Relaxed structures from a DFT study of an O vacancy near the interface of amorphous HfO2 on amorphous In3GaZn2O8

They can include metastable forms and reference structures, such as a clean host or a free molecule. Learned potentials proposed many of the starting structures, and made any amorphous part.

A periodic cell (Ga10Hf40In30O159Zn20, charge +2), relaxed in r2SCAN:
259
Lattice="11 0 0 0 11 0 0 0 26.6804" pbc="T T T"
O 5.186 3.301 0.027
O 4.294 5.815 0.348
In 1.711 9.253 0.253
O 5.035 10.977 0.509
Ga 0.806 4.084 0.716
O 3.463 8.288 0.746
In 9.595 1.842 0.924
O 10.477 5.385 0.911
O 0.439 7.731 1.083
Zn 4.911 1.769 1.175
O 6.982 5.392 1.4
Zn 6.902 7.458 1.452
O 7.378 9.65 1.478
O 8.871 7.358 1.623
In 9.583 9.402 1.783
O 0.527 2.62 1.865
O 0.658 10.164 1.893
In 1.782 0.931 2.022
Zn 5.715 4.091 2.01
O 1.905 4.982 2.04
In 4.812 9.511 1.984
In 3.625 6.524 2.145
Zn 7.174 0.459 2.177
In 8.823 5.26 2.321
O 9.203 0.405 2.438
O 6.397 2.283 2.422
Ga 0.703 6.419 2.375
O 3.483 2.07 2.572
O 9.084 3.204 2.744
O 5.358 7.618 2.785
O 3.06 10.37 2.962
Zn 3.012 3.791 3.314
O 2.062 7.287 3.319
O 4.6 4.966 3.372
O 5.718 10.76 3.514
O 10.526 5.82 3.666
In 1.497 9.201 3.724
Zn 7.609 2.462 3.898
In 10.922 3.475 3.884
O 10.251 9.086 3.905
Zn 4.101 0.747 3.97
O 0.625 1.298 4.102
O 7.946 5.596 4.272
In 9.911 0.145 4.465
In 5.799 6.489 4.605
In 9.257 7.353 4.653
O 7.298 8.044 4.801
O 7.974 0.696 4.873
O 1.851 3.676 4.923
In 6.651 9.899 5.178
O 3.84 6.782 5.642
O 3.338 1.024 5.718
O 7.101 3.101 5.666
O 9.87 3.595 5.685
O 1.854 9.163 5.77
Ga 8.135 4.624 5.868
In 1.418 1.615 5.999
In 2.619 5.191 6.219
O 4.765 9.542 6.17
O 6.336 5.489 6.363
O 10.717 0.164 6.46
Ga 3.361 8.34 6.497
O 9.915 7.915 6.55
Zn 5.521 3.571 6.85
In 7.66 1.402 6.884
Zn 0.3 9.232 6.893
Ga 4.381 0.178 6.961
O 7.478 10.31 7.066
O 5.595 1.556 7.256
O 3.826 4.167 7.507
O 8.831 5.26 7.499
O 1.016 5.474 7.456
In 10.59 3.956 7.697
Ga 9.199 7.012 7.936
O 0.943 2.207 7.96
Zn 6.318 6.093 8.136
O 9.03 2.283 8.159
O 2.851 8.026 8.258
In 10.379 0.594 8.547
O 7.584 7.521 8.728
O 4.153 10.751 8.712
O 6.309 4.023 8.793
O 0.564 9.801 8.781
Zn 1.496 6.695 8.917
In 7.209 9.666 8.959
Zn 5.331 1.331 9.281
O 10.465 7.037 9.302
Zn 2.042 2.074 9.522
O 7.077 0.754 9.639
In 4.303 4.465 9.557
In 2.554 9.713 9.598
In 8.055 3.526 9.7
O 9.159 10.016 9.693
O 10.098 4.264 9.811
O 5.287 6.398 9.805
O 3.955 2.453 9.901
O 2.638 5.672 10.232
Ga 10.548 8.819 10.251
O 10.399 1.226 10.521
O 2.236 0.48 10.711
O 1.361 8.103 10.729
Ga 9.825 5.953 10.8
O 6.395 9.104 10.818
In 7.013 7.096 10.956
O 8.032 5.29 11.147
In 3.786 7.206 11.102
In 8.472 0.574 11.188
O 1.615 2.989 11.247
O 9.128 7.709 11.319
O 3.653 9.22 11.457
O 8.393 2.689 11.646
In 10.553 3.043 11.635
Ga 5.236 10.094 11.823
Zn 0.728 0.412 11.881
In 3.569 1.923 11.945
O 4.053 4.095 12.07
In 2.031 4.826 12.122
O 10.796 9.706 12.099
O 5.421 0.89 12.236
O 10.866 5.26 12.187
O 5.436 6.798 12.518
In 1.317 8.352 12.828
Zn 8.036 4.207 12.88
O 7.913 10.61 12.918
O 2.639 6.643 13.131
In 9.133 8.818 13.126
O 10.774 1.538 13.178
Ga 4.992 5.125 13.24
O 2.596 0.988 13.55
O 5.223 9.822 13.722
O 6.389 4.095 13.769
O 10.695 7.499 13.876
O 1.236 3.949 13.958
O 7.738 7.677 14.059
Zn 5.887 7.979 14.069
Hf 6.383 0.443 14.27
O 9.211 4.523 14.383
Hf 10.952 5.579 14.395
Zn 3.357 10.397 14.384
Hf 1.206 2.058 14.7
O 2.262 8.774 14.666
Zn 9.844 0.723 14.776
O 4.323 5.322 14.973
O 5.183 1.93 15.078
O 8.114 0.413 15.355
Hf 3.138 7.004 15.366
O 0.536 10.94 15.373
Zn 8.286 6.729 15.592
O 10.477 2.424 15.704
O 4.894 7.986 15.706
Hf 5.816 3.905 15.759
O 1.477 5.931 15.819
O 2.479 2.395 16.227
O 9.979 5.938 16.243
O 5.889 10.785 16.19
O 7.48 2.779 16.329
O 3.134 10.723 16.314
Hf 9.245 3.849 16.438
O 6.944 5.452 16.374
Hf 1.374 9.733 16.709
Hf 4.348 1.226 16.87
O 7.639 7.957 17.045
Hf 5.814 8.95 17.239
Hf 7.791 0.911 17.319
O 4.682 3.411 17.339
O 2.503 7.842 17.274
O 10.802 8.29 17.37
O 0.136 4.131 17.593
O 9.489 10.691 17.643
Hf 0.65 6.42 17.67
Hf 2.01 3.326 17.92
O 9.226 2.09 18.23
O 8.613 4.647 18.207
O 5.956 1.289 18.322
Hf 9.046 8.813 18.337
Hf 7.07 6.025 18.354
O 5.311 7.4 18.445
O 4.498 9.922 18.538
O 7.235 10.042 18.528
O 1.294 10.674 18.482
O 3.364 1.897 18.682
O 2.192 5.193 18.714
O 0.888 2.14 19.115
Hf 10.481 0.572 19.233
Hf 10.044 3.687 19.435
O 5.974 4.83 19.358
Hf 3.612 8.16 19.402
Hf 5.237 3.014 19.458
O 10.677 5.882 19.499
O 8.346 7.193 19.482
O 1.493 7.725 19.732
O 10.009 9.497 19.995
Hf 2.505 0.684 20.104
Hf 5.908 10.726 20.055
O 6.824 2.447 20.511
Hf 1.525 5.784 20.647
O 4.517 1.052 20.738
O 9.821 1.947 20.691
O 8.709 4.51 20.729
O 3.62 6.591 20.68
O 2.72 9.716 20.741
O 5.089 9.055 20.918
O 0.635 0.191 21.004
O 0.484 3.996 21.027
Hf 9.291 6.354 21.143
O 4.281 3.7 21.157
Hf 0.706 9.079 21.193
O 7.346 10.687 21.39
O 2.296 1.933 21.726
O 0.101 6.98 21.878
Hf 7.482 3.497 21.998
Hf 0.307 2.148 22.082
O 8.015 7.619 22.077
Hf 4.383 5.492 22.244
O 6.397 5.211 22.384
O 2.247 5.62 22.543
Hf 3.906 9.135 22.599
Hf 8.22 9.53 22.646
Hf 4.146 2.157 22.67
O 1.965 8.55 22.814
O 10.234 9.401 22.788
O 4.178 0.034 23.122
O 8.834 5.379 23.082
O 6.192 2.36 23.261
O 8.914 2.61 23.25
O 4.826 7.379 23.283
O 0.614 0.677 23.726
O 4.051 4.048 23.66
O 0.441 3.258 23.804
Hf 7.222 6.609 23.783
Hf 1.342 6.862 23.826
O 7.276 8.665 24.247
O 8.623 10.913 24.238
Hf 9.724 4.196 24.516
Hf 7.544 1.681 24.649
O 3.232 1.845 24.593
Hf 10.514 10.251 24.685
O 6.119 0.199 24.925
O 10.909 5.911 24.898
O 3.702 9.195 24.862
O 5.724 5.788 25.006
O 2.799 6.296 25.045
O 0.572 8.502 25.231
Hf 4.107 0.109 25.266
Hf 1.173 1.899 25.271
O 8.016 3.497 25.46
O 8.371 6.273 25.498
Hf 3.854 4.358 25.633
Hf 4.47 7.401 25.614
Hf 7.271 9.884 26.059
O 10.835 0.571 26.195
O 10.571 3.126 26.168
O 9.279 9.146 26.219
O 2.143 3.547 26.26
Zn 6.893 4.827 26.251
Hf 10.025 7.119 26.345
O 2.369 0.325 26.529
O 6.049 8.284 26.532
O 7.919 0.948 26.621

A periodic cell (Ga10Hf40In30O159Zn20), relaxed in r2SCAN:
259
Lattice="11 0 0 0 11 0 0 0 26.6804" pbc="T T T"
O 4.294 5.735 0.339
In 1.704 9.249 0.264
O 5.025 10.994 0.539
Ga 0.808 4.076 0.724
O 3.449 8.258 0.753
In 9.584 1.825 0.935
O 10.486 5.389 0.912
Zn 4.984 1.852 1.128
O 0.389 7.764 1.12
O 6.937 5.314 1.431
Zn 6.872 7.415 1.446
O 7.382 9.634 1.489
O 8.83 7.337 1.616
In 9.59 9.387 1.793
O 0.525 2.617 1.879
O 0.677 10.181 1.915
In 1.814 0.942 2.04
O 1.895 4.989 2.045
In 4.812 9.507 2.001
In 3.626 6.486 2.123
Zn 7.169 0.401 2.279
In 8.821 5.262 2.308
Zn 5.866 4.104 2.441
Ga 0.697 6.432 2.391
O 9.192 0.397 2.473
O 3.518 2.111 2.503
O 6.385 2.266 2.505
O 9.064 3.198 2.731
O 5.341 7.595 2.79
O 3.081 10.389 3
Zn 2.985 3.769 3.34
O 2.078 7.292 3.308
O 4.546 4.994 3.491
O 5.748 10.705 3.573
O 10.489 5.85 3.659
In 1.515 9.201 3.74
In 10.905 3.473 3.887
O 10.251 9.079 3.903
Zn 4.185 0.796 3.959
Zn 7.686 2.41 3.967
O 0.618 1.312 4.116
O 7.87 5.613 4.236
In 9.917 0.136 4.501
In 9.2 7.361 4.649
In 5.746 6.569 4.685
O 1.809 3.742 4.917
O 7.255 8.092 4.87
O 7.983 0.68 4.955
In 6.608 9.939 5.372
O 3.447 1.326 5.604
O 9.8 3.638 5.628
O 7.039 3.086 5.685
Ga 8.064 4.636 5.849
O 3.815 6.806 5.767
O 1.844 9.119 5.798
In 1.475 1.64 5.997
In 2.621 5.166 6.278
O 4.764 9.558 6.337
O 6.292 5.479 6.375
O 10.76 0.165 6.463
O 9.846 7.971 6.523
Ga 3.369 8.384 6.574
Zn 0.244 9.235 6.861
In 7.611 1.433 6.981
Zn 5.497 3.554 6.954
O 7.507 10.357 7.236
In 4.022 0.275 7.355
O 8.814 5.343 7.41
O 0.979 5.54 7.433
O 5.598 1.611 7.522
O 3.809 4.177 7.598
In 10.538 3.999 7.669
O 0.957 2.293 7.922
Ga 9.102 7.09 7.915
O 9.108 2.352 8.058
Zn 6.375 6.082 8.165
O 2.879 8.286 8.427
In 10.332 0.622 8.528
O 7.527 7.583 8.752
O 0.524 9.774 8.764
O 6.367 4.123 8.87
Zn 1.293 6.6 9.017
Ga 2.359 10.142 9.017
In 7.1 9.697 9.153
O 10.358 7.05 9.26
Zn 2.09 2.097 9.482
Zn 5.54 1.349 9.57
O 5.088 10.397 9.606
In 4.369 4.473 9.654
O 9.148 10.058 9.733
O 7.41 1.246 9.761
In 8.068 3.381 9.796
O 10.081 4.275 9.798
O 5.255 6.499 9.754
O 4.018 2.42 9.936
O 2.658 5.663 10.167
Ga 10.549 8.793 10.287
In 3.584 7.59 10.383
O 2.29 0.315 10.459
O 10.543 1.275 10.473
O 1.285 7.886 10.709
Ga 9.79 5.94 10.806
In 6.954 7.076 11.058
O 1.728 2.965 11.234
O 8.007 5.285 11.174
O 6.672 9.112 11.216
In 8.683 0.601 11.291
O 9.177 7.687 11.341
Ga 5.113 10.091 11.581
In 10.671 3.076 11.671
Zn 0.89 0.372 11.806
O 8.575 2.73 11.807
O 3.546 9.069 11.791
In 3.655 1.989 12.004
O 10.894 9.694 12.045
O 4.106 4.129 12.057
In 2.093 4.884 12.078
O 5.451 0.881 12.207
O 10.914 5.26 12.153
O 5.424 6.797 12.551
In 1.47 8.354 12.771
Zn 8.111 4.26 12.933
O 10.84 1.453 13.112
In 9.198 8.807 13.12
O 8.168 10.736 13.061
Ga 5.052 5.164 13.235
O 2.574 0.923 13.449
O 2.275 6.469 13.464
O 5.255 9.882 13.711
O 6.424 4.072 13.755
O 1.231 3.873 13.898
O 10.758 7.562 13.898
Zn 5.878 8.045 13.98
O 7.755 7.769 14.105
Hf 6.402 0.43 14.228
Zn 3.414 10.349 14.332
O 9.295 4.661 14.394
Hf 0.124 5.656 14.385
Zn 9.777 0.683 14.639
Hf 1.175 2.008 14.674
O 2.276 8.765 14.728
O 4.362 5.303 14.976
O 5.203 1.931 15.05
O 8.1 0.406 15.419
Hf 3.145 6.957 15.392
O 0.486 10.935 15.368
Zn 8.359 6.736 15.548
O 10.429 2.418 15.625
Hf 5.852 3.902 15.735
O 4.906 7.979 15.679
O 1.559 5.813 15.963
O 2.465 2.389 16.195
O 5.872 10.793 16.199
O 7.518 2.802 16.34
O 7.004 5.448 16.339
O 10.066 5.988 16.26
O 3.122 10.755 16.274
Hf 9.285 3.896 16.391
Hf 1.382 9.739 16.649
Hf 4.359 1.23 16.834
O 7.649 7.936 17.055
Hf 5.821 8.94 17.197
Hf 7.799 0.924 17.327
O 4.698 3.4 17.311
O 2.52 7.83 17.326
O 10.818 8.307 17.382
O 0.118 4.088 17.599
Hf 0.652 6.437 17.7
O 9.491 10.684 17.662
Hf 2.001 3.32 17.889
O 8.632 4.647 18.196
O 5.951 1.286 18.325
O 9.239 2.068 18.268
Hf 7.093 6.024 18.318
Hf 9.047 8.813 18.33
O 5.311 7.393 18.425
O 4.494 9.902 18.53
O 7.235 10.031 18.529
O 1.304 10.671 18.466
O 3.364 1.902 18.663
O 2.186 5.152 18.757
O 0.897 2.131 19.122
Hf 10.491 0.558 19.231
O 5.981 4.825 19.317
Hf 3.595 8.143 19.348
Hf 5.237 3.013 19.429
Hf 10.036 3.667 19.431
O 10.673 5.856 19.515
O 8.349 7.184 19.488
O 1.467 7.7 19.741
O 10.009 9.481 20.003
Hf 5.907 10.707 20.037
Hf 2.506 0.666 20.067
O 6.813 2.447 20.512
O 4.511 1.034 20.726
O 9.825 1.928 20.715
O 8.701 4.496 20.734
Hf 1.516 5.762 20.653
O 3.615 6.593 20.67
O 2.719 9.691 20.725
O 5.099 9.051 20.929
O 0.647 0.173 21.004
O 4.282 3.694 21.136
O 0.472 3.982 21.05
Hf 9.28 6.342 21.142
Hf 0.701 9.066 21.188
O 7.338 10.676 21.393
O 2.297 1.92 21.706
O 0.085 6.971 21.894
Hf 7.472 3.485 22.002
Hf 0.319 2.135 22.076
O 8.012 7.606 22.097
Hf 4.381 5.487 22.214
O 6.392 5.202 22.39
O 2.248 5.626 22.548
Hf 4.136 2.14 22.645
Hf 3.903 9.127 22.582
Hf 8.197 9.521 22.661
O 1.955 8.554 22.822
O 10.211 9.398 22.798
O 4.174 0.023 23.125
O 8.827 5.361 23.093
O 6.171 2.35 23.263
O 8.874 2.603 23.285
O 4.799 7.364 23.294
O 4.021 4.041 23.623
O 0.598 0.659 23.734
O 0.419 3.237 23.814
Hf 7.228 6.587 23.81
Hf 1.33 6.863 23.822
O 7.261 8.648 24.269
O 8.596 10.911 24.258
Hf 9.706 4.187 24.534
O 3.195 1.831 24.566
Hf 7.504 1.692 24.68
Hf 10.489 10.243 24.689
O 6.105 0.179 24.939
O 10.905 5.902 24.903
O 3.71 9.191 24.879
O 5.726 5.772 25.014
O 2.778 6.297 25.056
O 0.558 8.495 25.245
Hf 4.099 0.111 25.273
Hf 1.157 1.883 25.275
O 8.023 3.495 25.504
O 8.373 6.269 25.509
Hf 3.846 4.303 25.593
Hf 4.457 7.373 25.603
Hf 7.256 9.877 26.081
O 10.817 0.559 26.206
O 10.572 3.118 26.186
O 9.267 9.14 26.233
O 2.146 3.515 26.278
Zn 6.737 4.672 26.31
Hf 10.011 7.108 26.343
O 5.25 3.14 26.407
O 2.358 0.313 26.529
O 7.9 0.942 26.645
O 6.022 8.272 26.556

A periodic cell (Ga10Hf40In30O159Zn20), relaxed in r2SCAN:
259
Lattice="11 0 0 0 11 0 0 0 26.6804" pbc="T T T"
O 7.933 0.98 0.003
O 4.365 5.705 0.34
In 1.712 9.258 0.268
O 5.068 10.982 0.516
O 3.442 8.229 0.735
Ga 0.857 4.12 0.751
O 10.423 5.357 0.831
In 9.676 1.845 0.972
Zn 5.114 1.884 0.962
O 0.329 7.848 1.155
O 7.002 5.271 1.441
Zn 6.899 7.395 1.436
O 7.515 9.614 1.414
O 8.834 7.321 1.594
In 9.656 9.376 1.791
O 0.601 2.636 1.93
O 1.867 5.203 1.888
O 0.767 10.267 1.929
In 1.963 1.013 1.961
In 4.796 9.469 1.957
Zn 7.274 0.398 2.138
In 3.634 6.399 2.148
O 3.615 2.258 2.262
In 8.892 5.259 2.346
Ga 0.741 6.553 2.447
O 9.264 0.409 2.481
O 6.382 2.225 2.525
Zn 5.927 4.099 2.464
O 5.361 7.573 2.742
O 9.149 3.195 2.794
O 3.199 10.541 3.019
O 2.141 7.422 3.318
O 5.91 10.606 3.407
O 4.64 5.002 3.539
Zn 4.632 1.024 3.552
O 10.505 5.964 3.658
In 1.579 9.342 3.716
Zn 3.37 3.475 3.812
O 10.264 9.116 3.896
Zn 7.755 2.397 3.962
In 0.043 3.435 3.994
O 7.908 5.655 4.255
O 0.678 1.334 4.359
In 9.919 0.155 4.524
In 5.771 6.606 4.664
In 9.208 7.413 4.654
O 1.866 4.101 4.775
O 7.247 8.124 4.938
O 7.973 0.686 4.983
O 4.316 2.158 5.052
In 6.568 9.986 5.311
O 7.096 3.099 5.665
O 9.836 3.724 5.665
O 3.86 7.064 5.7
O 1.771 9.369 5.786
Ga 8.091 4.66 5.862
O 4.561 10.048 6.123
In 2.567 5.442 6.201
In 1.488 1.037 6.309
O 6.277 5.476 6.333
Ga 4.027 0.872 6.422
Zn 5.324 3.56 6.506
Ga 3.359 8.65 6.496
O 10.578 0.031 6.554
O 9.865 7.914 6.561
In 7.492 1.449 7.001
Zn 0.248 9.159 6.998
O 7.344 10.366 7.219
O 5.401 1.615 7.397
O 3.793 4.307 7.399
O 8.761 5.303 7.5
O 0.991 5.543 7.511
In 10.549 3.973 7.686
Ga 9.096 7.052 7.949
O 0.786 2.183 8.02
O 8.993 2.324 8.106
Zn 6.364 6 8.152
O 2.817 8.19 8.214
In 10.218 0.58 8.59
O 7.482 7.556 8.747
O 6.297 4.08 8.825
O 0.507 9.812 8.863
Zn 1.458 6.73 8.985
In 6.941 9.702 9.098
Zn 5.242 1.252 9.32
O 10.378 7.041 9.29
In 4.283 4.461 9.434
Zn 1.949 2.101 9.516
O 4.786 10.348 9.64
O 7.14 1.095 9.667
In 2.584 9.668 9.688
O 9.016 10.013 9.716
In 7.962 3.37 9.75
O 10.024 4.232 9.819
O 5.235 6.433 9.819
O 3.873 2.464 9.872
O 2.629 5.617 10.234
Ga 10.469 8.81 10.249
O 10.342 1.203 10.556
O 2.251 0.46 10.666
O 1.332 8.016 10.677
Ga 9.781 5.912 10.783
In 6.988 7.065 10.964
O 6.578 9.096 11.141
In 8.417 0.557 11.235
O 7.994 5.269 11.181
In 3.774 7.12 11.18
O 1.565 2.93 11.28
O 9.137 7.674 11.338
In 10.501 3.033 11.649
Ga 5.091 10.117 11.599
O 3.494 9.098 11.695
O 8.383 2.682 11.754
Zn 0.72 0.406 11.851
In 3.562 1.921 11.942
In 1.995 4.775 12.121
O 10.821 9.677 12.066
O 5.402 0.878 12.245
O 4.001 4.045 12.151
O 10.844 5.241 12.187
O 5.416 6.728 12.564
In 1.351 8.339 12.791
Zn 8.008 4.235 12.908
O 8.04 10.68 13.041
In 9.135 8.799 13.112
O 10.767 1.508 13.177
O 2.591 6.581 13.17
Ga 4.958 5.075 13.293
O 2.559 0.959 13.531
O 5.195 9.839 13.681
O 6.373 4.068 13.817
O 10.712 7.502 13.871
O 1.197 3.923 13.979
Zn 5.872 8.033 13.999
O 7.728 7.711 14.091
Hf 6.346 0.411 14.239
Zn 3.361 10.358 14.339
O 9.19 4.564 14.407
Hf 10.956 5.587 14.393
Zn 9.764 0.702 14.706
Hf 1.163 2.021 14.698
O 2.235 8.752 14.688
O 4.302 5.292 15.029
O 5.181 1.917 15.104
O 8.064 0.423 15.411
Hf 3.135 6.991 15.377
O 0.471 10.924 15.377
Zn 8.276 6.711 15.582
O 10.424 2.404 15.689
O 4.901 7.969 15.682
Hf 5.805 3.886 15.795
O 1.474 5.919 15.835
O 2.448 2.363 16.226
O 5.84 10.749 16.182
O 9.985 5.944 16.257
O 3.1 10.712 16.285
O 7.472 2.795 16.389
Hf 9.246 3.853 16.439
O 6.941 5.444 16.387
Hf 1.351 9.728 16.678
Hf 4.33 1.186 16.862
O 7.644 7.936 17.06
Hf 5.816 8.928 17.214
Hf 7.789 0.914 17.339
O 2.512 7.822 17.296
O 4.63 3.398 17.356
O 10.8 8.28 17.378
O 0.141 4.111 17.591
Hf 0.645 6.406 17.672
O 9.486 10.682 17.665
Hf 2.027 3.31 17.915
O 8.626 4.646 18.219
O 5.943 1.269 18.321
O 9.236 2.078 18.258
Hf 9.045 8.805 18.345
Hf 7.079 6.018 18.357
O 5.307 7.385 18.435
O 4.49 9.905 18.522
O 7.229 10.025 18.525
O 1.289 10.665 18.474
O 3.356 1.862 18.678
O 2.186 5.181 18.717
O 0.892 2.134 19.123
Hf 10.487 0.562 19.239
O 5.972 4.811 19.338
Hf 10.056 3.676 19.441
Hf 3.596 8.145 19.367
Hf 5.238 2.993 19.452
O 10.678 5.867 19.509
O 8.348 7.186 19.499
O 1.481 7.714 19.736
O 10.013 9.484 20.003
Hf 5.906 10.697 20.045
Hf 2.505 0.66 20.098
O 6.83 2.443 20.511
Hf 1.527 5.776 20.649
O 4.524 1.034 20.729
O 9.831 1.939 20.715
O 8.72 4.498 20.735
O 3.62 6.577 20.652
O 2.724 9.695 20.73
O 5.095 9.035 20.909
O 0.641 0.174 21.009
O 0.496 3.988 21.038
O 4.271 3.683 21.131
Hf 9.296 6.344 21.156
Hf 0.705 9.066 21.198
O 7.348 10.666 21.381
O 2.304 1.911 21.719
O 0.103 6.979 21.884
Hf 7.502 3.478 22.007
Hf 0.324 2.133 22.093
O 8.039 7.622 22.095
Hf 4.394 5.486 22.211
O 6.408 5.193 22.37
O 2.26 5.639 22.539
Hf 3.919 9.115 22.593
Hf 4.159 2.142 22.653
Hf 8.211 9.539 22.674
O 1.972 8.555 22.817
O 10.226 9.399 22.802
O 4.21 0.015 23.109
O 8.844 5.357 23.092
O 6.198 2.358 23.256
O 8.906 2.603 23.292
O 4.817 7.349 23.261
O 4.029 4.046 23.614
O 0.604 0.673 23.729
O 0.459 3.249 23.809
Hf 7.235 6.594 23.786
Hf 1.359 6.868 23.841
O 7.24 8.659 24.246
O 8.613 10.925 24.273
Hf 9.753 4.188 24.542
O 3.23 1.823 24.551
Hf 7.517 1.725 24.713
Hf 10.514 10.236 24.701
O 6.14 0.201 24.94
O 10.914 5.916 24.883
O 3.758 9.175 24.852
O 5.745 5.783 24.993
O 2.807 6.282 25.057
O 0.619 8.501 25.241
Hf 4.137 0.097 25.252
Hf 1.193 1.882 25.278
O 8.084 3.522 25.512
O 8.358 6.309 25.487
Hf 3.883 4.293 25.591
Hf 4.48 7.361 25.619
Hf 7.299 9.866 26.058
O 10.865 0.54 26.217
O 5.375 3.116 26.233
O 10.638 3.096 26.188
O 9.301 9.127 26.172
O 2.189 3.498 26.286
Zn 6.799 4.724 26.296
Hf 9.999 7.082 26.358
O 2.405 0.307 26.497
O 6.032 8.288 26.562
